Relaxed structures: Pm-3m KMgF3(100) on Fm-3m SrSe(100)

5 cells of KMgF3(100) on 4 of SrSe(100), with [02-1] along [011]; the film is strained by +0.1% and +0.1% in the plane and +0.1% along its normal. The learned potential PET-MAD placed the film on the substrate, for up to three pairs of terminations. DFT then relaxed up to 6 Å on each side of the interface, with the rest of the substrate held and the rest of the film rigid, and the same atoms of each slab alone.

The interface (75 F, 25 K, 25 Mg, 24 Se and 24 Sr atoms), relaxed in r2SCAN+rVV10:
173
Lattice="8.8405 0 0 0 8.8405 0 0 0 50.4" pbc="T T F"
Se 0.001 0.004 7.026
Se 4.421 0.004 7.026
Se 0.001 4.425 7.026
Se 4.421 4.425 7.026
Sr 2.212 2.214 7.107
Sr 6.632 2.214 7.107
Sr 2.212 6.634 7.107
Sr 6.632 6.634 7.107
Sr 0.005 0.005 10.145
Sr 4.425 0.005 10.145
Sr 0.005 4.425 10.145
Sr 4.425 4.425 10.145
Se 2.211 2.214 10.17
Se 6.631 2.214 10.17
Se 2.211 6.634 10.17
Se 6.631 6.634 10.17
Se 0 0 13.281
Se 4.42 0 13.281
Sr 2.21 2.21 13.281
Sr 6.63 2.21 13.281
Se 0 4.42 13.281
Se 4.42 4.42 13.281
Sr 2.21 6.63 13.281
Sr 6.63 6.63 13.281
Sr 0 0 16.406
Sr 4.42 0 16.406
Se 2.21 2.21 16.406
Se 6.63 2.21 16.406
Sr 0 4.42 16.406
Sr 4.42 4.42 16.406
Se 2.21 6.63 16.406
Se 6.63 6.63 16.406
Se 4.418 0.013 19.535
Sr 2.192 2.208 19.532
Sr 6.631 2.196 19.524
Se 4.434 4.41 19.516
Se 8.823 4.438 19.518
Sr 2.227 6.638 19.533
Sr 6.624 6.651 19.523
Se 8.839 8.835 19.532
Se 2.109 2.233 22.631
Sr 4.425 4.298 22.58
Sr 8.827 4.555 22.579
Se 2.306 6.613 22.633
Sr 0.007 0.018 22.663
Se 6.606 2.178 22.658
Se 6.646 6.681 22.655
Sr 4.405 8.835 22.674
F 4.02 0.816 25.14
F 4.769 3.681 25.147
F 0.372 8.087 25.133
F 8.456 5.219 25.155
Mg 7.407 7.022 25.349
Mg 5.819 1.873 25.351
F 6.612 0.026 25.458
Mg 2.193 0.039 25.558
F 2.19 4.45 25.632
F 7.555 2.72 25.716
Mg 0.494 3.505 25.701
Mg 3.881 5.404 25.685
F 5.665 6.184 25.709
F 1.316 1.762 25.762
F 3.064 7.151 25.754
F 5.611 1.852 27.402
F 7.612 7.05 27.401
F 2.191 0.034 27.523
K 8.33 0.864 27.456
K 3.084 2.679 27.527
K 6.608 4.453 27.497
K 1.303 6.234 27.525
K 4.89 8.034 27.458
F 0.426 3.68 27.595
F 3.951 5.234 27.587
F 6.611 0.033 29.422
Mg 2.19 0.035 29.498
F 3.962 0.918 29.49
F 1.303 1.803 29.497
Mg 5.719 1.806 29.462
F 7.487 2.671 29.467
Mg 0.418 3.572 29.529
F 4.855 3.568 29.525
F 2.19 4.455 29.547
Mg 3.961 5.337 29.526
F 8.364 5.341 29.53
F 5.731 6.238 29.466
F 3.076 7.107 29.497
Mg 7.501 7.101 29.462
F 0.418 7.991 29.489
F 2.189 0.035 31.48
K 8.378 0.919 31.48
F 5.726 1.803 31.48
K 3.074 2.687 31.48
F 0.421 3.571 31.48
K 6.61 4.455 31.48
F 3.958 5.339 31.48
K 1.306 6.223 31.48
F 7.494 7.107 31.48
K 4.842 7.991 31.48
Mg 2.189 0.035 33.458
F 6.61 0.035 33.458
F 3.958 0.919 33.458
F 1.306 1.803 33.458
Mg 5.726 1.803 33.458
F 7.494 2.687 33.458
Mg 0.421 3.571 33.458
F 4.842 3.571 33.458
F 2.189 4.455 33.458
Mg 3.958 5.339 33.458
F 8.378 5.339 33.458
F 5.726 6.223 33.458
F 3.074 7.107 33.458
Mg 7.494 7.107 33.458
F 0.421 7.991 33.458
F 2.189 0.035 35.437
K 8.378 0.919 35.437
F 5.726 1.803 35.437
K 3.074 2.687 35.437
F 0.421 3.571 35.437
K 6.61 4.455 35.437
F 3.958 5.339 35.437
K 1.306 6.223 35.437
F 7.494 7.107 35.437
K 4.842 7.991 35.437
Mg 2.189 0.035 37.414
F 6.61 0.035 37.414
F 3.958 0.919 37.414
F 1.306 1.803 37.414
Mg 5.726 1.803 37.414
F 7.494 2.687 37.414
Mg 0.421 3.571 37.414
F 4.842 3.571 37.414
F 2.189 4.455 37.414
Mg 3.958 5.339 37.414
F 8.378 5.339 37.414
F 5.726 6.223 37.414
F 3.074 7.107 37.414
Mg 7.494 7.107 37.414
F 0.421 7.991 37.414
F 2.188 0.035 39.399
K 8.377 0.916 39.387
F 5.724 1.803 39.399
K 3.072 2.684 39.387
F 0.42 3.571 39.399
K 6.608 4.452 39.387
F 3.956 5.339 39.399
K 1.304 6.22 39.387
F 7.493 7.107 39.399
K 4.84 7.989 39.387
Mg 2.187 0.035 41.391
F 6.609 0.035 41.375
F 3.957 0.918 41.375
F 1.305 1.803 41.375
Mg 5.723 1.803 41.391
F 7.493 2.686 41.375
Mg 0.419 3.571 41.391
F 4.841 3.571 41.375
F 2.189 4.454 41.375
Mg 3.955 5.339 41.391
F 8.377 5.339 41.375
F 5.725 6.222 41.375
F 3.073 7.108 41.375
Mg 7.491 7.107 41.391
F 0.42 7.99 41.375
K 8.379 0.919 43.292
K 3.075 2.687 43.292
K 6.611 4.455 43.292
K 1.306 6.223 43.292
K 4.843 7.991 43.292
F 2.186 0.035 43.369
F 5.723 1.803 43.369
F 0.418 3.571 43.369
F 3.954 5.339 43.369
F 7.491 7.108 43.369

The strained slab of Pm-3m KMgF3(100) alone (75 F, 25 K and 25 Mg atoms), relaxed in r2SCAN+rVV10:
125
Lattice="8.8405 0 0 0 8.8405 0 0 0 32" pbc="T T F"
F 6.604 0.037 7.048
F 8.374 5.342 7.048
F 3.953 0.922 7.054
F 1.299 1.806 7.051
F 7.49 2.691 7.053
F 4.836 3.574 7.051
F 2.186 4.459 7.053
F 5.722 6.227 7.054
F 3.069 7.111 7.052
F 0.416 7.995 7.051
Mg 2.186 0.038 7.165
Mg 5.722 1.806 7.164
Mg 0.418 3.575 7.163
Mg 3.954 5.343 7.165
Mg 7.491 7.11 7.164
K 8.379 0.925 9.04
K 3.074 2.693 9.045
K 6.609 4.459 9.044
K 1.302 6.224 9.047
K 4.841 7.995 9.047
F 2.184 0.039 9.103
F 5.722 1.806 9.103
F 0.418 3.574 9.101
F 3.953 5.342 9.103
F 7.49 7.112 9.103
Mg 2.186 0.039 11.084
F 6.605 0.037 11.075
F 3.954 0.923 11.075
F 1.301 1.806 11.076
Mg 5.723 1.806 11.084
F 7.491 2.691 11.076
Mg 0.419 3.574 11.085
F 4.837 3.574 11.075
F 2.186 4.458 11.076
Mg 3.955 5.343 11.085
F 8.375 5.342 11.075
F 5.723 6.226 11.076
F 3.07 7.11 11.076
Mg 7.491 7.111 11.084
F 0.418 7.996 11.076
F 2.187 0.038 13.063
K 8.376 0.922 13.063
F 5.723 1.806 13.063
K 3.071 2.691 13.063
F 0.419 3.574 13.063
K 6.607 4.459 13.063
F 3.955 5.343 13.063
K 1.303 6.227 13.063
F 7.491 7.111 13.063
K 4.839 7.995 13.063
Mg 2.187 0.038 15.041
F 6.607 0.038 15.041
F 3.955 0.922 15.041
F 1.303 1.806 15.041
Mg 5.723 1.806 15.041
F 7.491 2.691 15.041
Mg 0.419 3.574 15.041
F 4.839 3.574 15.041
F 2.187 4.459 15.041
Mg 3.955 5.343 15.041
F 8.376 5.343 15.041
F 5.723 6.227 15.041
F 3.071 7.111 15.041
Mg 7.491 7.111 15.041
F 0.419 7.995 15.041
F 2.187 0.038 17.019
K 8.376 0.922 17.019
F 5.723 1.806 17.019
K 3.071 2.691 17.019
F 0.419 3.574 17.019
K 6.607 4.459 17.019
F 3.955 5.343 17.019
K 1.303 6.227 17.019
F 7.491 7.111 17.019
K 4.839 7.995 17.019
Mg 2.187 0.038 18.997
F 6.607 0.038 18.997
F 3.955 0.922 18.997
F 1.303 1.806 18.997
Mg 5.723 1.806 18.997
F 7.491 2.691 18.997
Mg 0.419 3.574 18.997
F 4.839 3.574 18.997
F 2.187 4.459 18.997
Mg 3.955 5.343 18.997
F 8.376 5.343 18.997
F 5.723 6.227 18.997
F 3.071 7.111 18.997
Mg 7.491 7.111 18.997
F 0.419 7.995 18.997
F 2.186 0.039 20.982
K 8.374 0.92 20.97
F 5.722 1.807 20.982
K 3.07 2.688 20.97
F 0.418 3.575 20.982
K 6.606 4.456 20.97
F 3.954 5.343 20.982
K 1.302 6.224 20.97
F 7.49 7.111 20.982
K 4.838 7.992 20.97
Mg 2.185 0.038 22.974
F 6.607 0.039 22.958
F 3.954 0.921 22.957
F 1.303 1.807 22.958
Mg 5.721 1.806 22.974
F 7.491 2.689 22.957
Mg 0.417 3.574 22.974
F 4.839 3.575 22.958
F 2.186 4.458 22.957
Mg 3.953 5.343 22.974
F 8.375 5.343 22.958
F 5.723 6.226 22.957
F 3.071 7.111 22.958
Mg 7.489 7.111 22.974
F 0.418 7.994 22.957
K 8.377 0.923 24.875
K 3.072 2.691 24.875
K 6.608 4.459 24.875
K 1.304 6.227 24.875
K 4.84 7.995 24.875
F 2.184 0.039 24.952
F 5.72 1.807 24.952
F 0.416 3.575 24.952
F 3.952 5.343 24.952
F 7.488 7.111 24.952

The interface (75 F, 25 K, 25 Mg, 24 Se and 24 Sr atoms), relaxed in r2SCAN+rVV10:
173
Lattice="8.8405 0 0 0 8.8405 0 0 0 50.4" pbc="T T F"
Se 0.001 0.004 7.003
Se 4.421 0.004 7.003
Se 0.001 4.425 7.003
Se 4.421 4.425 7.003
Sr 2.212 2.214 7.085
Sr 6.632 2.214 7.085
Sr 2.212 6.634 7.085
Sr 6.632 6.634 7.085
Sr 0.005 0.005 10.123
Sr 4.425 0.005 10.123
Se 2.211 2.214 10.148
Se 6.631 2.214 10.148
Sr 0.005 4.425 10.123
Sr 4.425 4.425 10.123
Se 2.211 6.634 10.148
Se 6.631 6.634 10.148
Se 0 0 13.258
Se 4.42 0 13.258
Sr 2.21 2.21 13.258
Sr 6.63 2.21 13.258
Se 0 4.42 13.258
Se 4.42 4.42 13.258
Sr 2.21 6.63 13.258
Sr 6.63 6.63 13.258
Sr 0 0 16.384
Sr 4.42 0 16.384
Se 2.21 2.21 16.384
Se 6.63 2.21 16.384
Sr 0 4.42 16.384
Sr 4.42 4.42 16.384
Se 2.21 6.63 16.384
Se 6.63 6.63 16.384
Se 4.419 0 19.512
Sr 2.219 2.203 19.513
Sr 6.627 2.204 19.521
Se 0.007 4.415 19.488
Se 4.426 4.423 19.502
Sr 2.218 6.632 19.463
Sr 6.63 6.633 19.513
Se 0.001 8.835 19.501
Sr 0.1 4.372 22.54
Se 2.215 6.622 22.512
Sr 4.318 0.041 22.633
Se 2.212 2.207 22.632
Se 6.628 2.212 22.622
Sr 4.475 4.52 22.591
Se 6.645 6.629 22.632
Sr 8.806 8.738 22.585
F 3.486 0.293 25.454
F 1.201 4.043 25.523
F 4.859 5.436 25.487
F 8.612 7.732 25.491
K 0.548 1.448 25.677
F 6.783 2.159 25.741
K 4.15 2.89 25.671
K 7.478 4.778 25.676
K 2.317 6.574 25.663
K 6.034 8.388 25.671
F 6.752 6.582 27.447
Mg 3.259 0.368 27.496
F 2.345 2.162 27.45
Mg 1.417 3.961 27.516
F 3.185 4.797 27.549
F 0.543 5.739 27.546
Mg 4.957 5.664 27.503
F 4.124 7.436 27.521
Mg 8.548 7.507 27.505
F 1.488 8.376 27.522
F 7.657 0.398 27.648
F 4.994 1.261 27.625
Mg 6.761 2.162 27.638
F 5.855 3.927 27.632
F 8.523 3.063 27.654
F 3.21 0.39 29.514
K 4.085 3.047 29.549
F 1.467 3.934 29.523
F 4.986 5.716 29.517
K 2.336 6.586 29.538
F 8.529 7.457 29.519
K 5.871 8.332 29.549
K 0.59 1.278 29.551
F 6.749 2.164 29.576
K 7.639 4.838 29.551
Mg 3.22 0.396 31.519
F 7.641 0.396 31.519
F 4.989 1.28 31.519
F 2.336 2.164 31.519
Mg 6.757 2.164 31.519
F 8.525 3.048 31.519
Mg 1.452 3.932 31.519
F 5.872 3.932 31.519
F 3.22 4.816 31.519
F 0.568 5.7 31.519
Mg 4.989 5.7 31.519
F 6.757 6.584 31.519
F 4.104 7.468 31.519
Mg 8.525 7.468 31.519
F 1.452 8.352 31.519
F 3.22 0.396 33.497
K 0.568 1.28 33.497
F 6.757 2.164 33.497
K 4.104 3.048 33.497
F 1.452 3.932 33.497
K 7.641 4.816 33.497
F 4.989 5.7 33.497
K 2.336 6.584 33.497
F 8.525 7.468 33.497
K 5.872 8.352 33.497
Mg 3.22 0.396 35.475
F 7.641 0.396 35.475
F 4.989 1.28 35.475
F 2.336 2.164 35.475
Mg 6.757 2.164 35.475
F 8.525 3.048 35.475
Mg 1.452 3.932 35.475
F 5.872 3.932 35.475
F 3.22 4.816 35.475
F 0.568 5.7 35.475
Mg 4.989 5.7 35.475
F 6.757 6.584 35.475
F 4.104 7.468 35.475
Mg 8.525 7.468 35.475
F 1.452 8.352 35.475
F 3.22 0.396 37.453
K 0.568 1.28 37.453
F 6.757 2.164 37.453
K 4.104 3.048 37.453
F 1.452 3.932 37.453
K 7.641 4.816 37.453
F 4.989 5.7 37.453
K 2.336 6.584 37.453
F 8.525 7.468 37.453
K 5.872 8.352 37.453
Mg 3.221 0.396 39.432
F 7.637 0.394 39.441
F 4.987 1.28 39.44
F 2.333 2.163 39.441
Mg 6.758 2.164 39.432
F 8.523 3.048 39.44
Mg 1.453 3.932 39.432
F 5.869 3.931 39.441
F 3.219 4.816 39.44
F 0.565 5.699 39.441
Mg 4.989 5.701 39.432
F 6.755 6.584 39.44
F 4.101 7.467 39.441
Mg 8.526 7.469 39.432
F 1.451 8.352 39.44
F 3.22 0.396 41.411
F 6.756 2.164 41.411
F 1.451 3.932 41.411
F 4.988 5.7 41.411
F 8.524 7.468 41.411
K 0.567 1.279 41.465
K 4.103 3.047 41.465
K 7.639 4.815 41.465
K 2.335 6.583 41.465
K 5.871 8.351 41.465
Mg 3.217 0.396 43.349
Mg 6.754 2.164 43.349
Mg 1.449 3.932 43.349
Mg 4.985 5.7 43.349
Mg 8.522 7.469 43.349
F 7.634 0.394 43.459
F 4.986 1.281 43.457
F 2.329 2.162 43.459
F 8.522 3.049 43.457
F 5.866 3.93 43.459
F 3.218 4.817 43.457
F 0.561 5.698 43.459
F 6.754 6.585 43.457
F 4.098 7.466 43.459
F 1.45 8.353 43.457

The strained slab of Pm-3m KMgF3(100) alone (75 F, 25 K and 25 Mg atoms), relaxed in r2SCAN+rVV10:
125
Lattice="8.8405 0 0 0 8.8405 0 0 0 32" pbc="T T F"
F 3.224 0.394 7.054
K 0.574 1.277 7.131
F 6.76 2.162 7.054
K 4.11 3.045 7.131
F 1.456 3.93 7.054
K 7.646 4.813 7.131
F 4.992 5.698 7.054
K 2.342 6.582 7.131
F 8.528 7.466 7.054
K 5.878 8.35 7.131
Mg 3.224 0.393 9.025
F 7.644 0.393 9.049
F 4.993 1.277 9.049
F 2.34 2.161 9.049
Mg 6.761 2.161 9.025
F 8.529 3.045 9.049
Mg 1.456 3.929 9.025
F 5.876 3.929 9.049
F 3.224 4.813 9.049
F 0.572 5.697 9.049
Mg 4.993 5.698 9.025
F 6.761 6.581 9.049
F 4.108 7.465 9.049
Mg 8.529 7.466 9.025
F 1.456 8.35 9.049
F 3.225 0.393 11.022
K 0.574 1.277 11.034
F 6.761 2.162 11.022
K 4.11 3.046 11.034
F 1.456 3.93 11.022
K 7.646 4.814 11.034
F 4.993 5.698 11.022
K 2.342 6.582 11.034
F 8.529 7.466 11.022
K 5.878 8.35 11.034
Mg 3.225 0.393 13.008
F 7.645 0.393 13.008
F 4.993 1.277 13.008
F 2.341 2.162 13.008
Mg 6.761 2.162 13.008
F 8.53 3.046 13.008
Mg 1.457 3.93 13.008
F 5.877 3.93 13.008
F 3.225 4.814 13.008
F 0.573 5.698 13.008
Mg 4.993 5.698 13.008
F 6.761 6.582 13.008
F 4.109 7.466 13.008
Mg 8.53 7.466 13.008
F 1.457 8.35 13.008
F 3.225 0.393 14.986
K 0.573 1.277 14.986
F 6.761 2.162 14.986
K 4.109 3.046 14.986
F 1.457 3.93 14.986
K 7.645 4.814 14.986
F 4.993 5.698 14.986
K 2.341 6.582 14.986
F 8.53 7.466 14.986
K 5.877 8.35 14.986
Mg 3.225 0.393 16.964
F 7.645 0.393 16.964
F 4.993 1.277 16.964
F 2.341 2.162 16.964
Mg 6.761 2.162 16.964
F 8.53 3.046 16.964
Mg 1.457 3.93 16.964
F 5.877 3.93 16.964
F 3.225 4.814 16.964
F 0.573 5.698 16.964
Mg 4.993 5.698 16.964
F 6.761 6.582 16.964
F 4.109 7.466 16.964
Mg 8.53 7.466 16.964
F 1.457 8.35 16.964
F 3.225 0.393 18.942
K 0.573 1.277 18.942
F 6.761 2.162 18.942
K 4.109 3.046 18.942
F 1.457 3.93 18.942
K 7.645 4.814 18.942
F 4.993 5.698 18.942
K 2.341 6.582 18.942
F 8.53 7.466 18.942
K 5.877 8.35 18.942
Mg 3.226 0.394 20.921
F 7.642 0.392 20.93
F 4.992 1.277 20.929
F 2.338 2.16 20.93
Mg 6.762 2.162 20.921
F 8.528 3.045 20.929
Mg 1.458 3.93 20.921
F 5.874 3.928 20.93
F 3.224 4.814 20.929
F 0.57 5.696 20.93
Mg 4.994 5.698 20.921
F 6.76 6.582 20.929
F 4.106 7.464 20.93
Mg 8.53 7.466 20.921
F 1.456 8.35 20.929
F 3.224 0.393 22.9
F 6.761 2.162 22.9
F 1.456 3.93 22.9
F 4.992 5.698 22.9
F 8.529 7.466 22.9
K 0.572 1.276 22.954
K 4.108 3.045 22.954
K 7.644 4.813 22.954
K 2.34 6.581 22.954
K 5.876 8.349 22.954
Mg 3.222 0.394 24.838
Mg 6.758 2.162 24.838
Mg 1.454 3.93 24.838
Mg 4.99 5.698 24.838
Mg 8.527 7.466 24.838
F 7.639 0.391 24.948
F 4.991 1.278 24.946
F 2.334 2.159 24.948
F 8.527 3.046 24.946
F 5.871 3.927 24.948
F 3.223 4.814 24.946
F 0.566 5.696 24.948
F 6.759 6.583 24.946
F 4.103 7.464 24.948
F 1.454 8.351 24.946
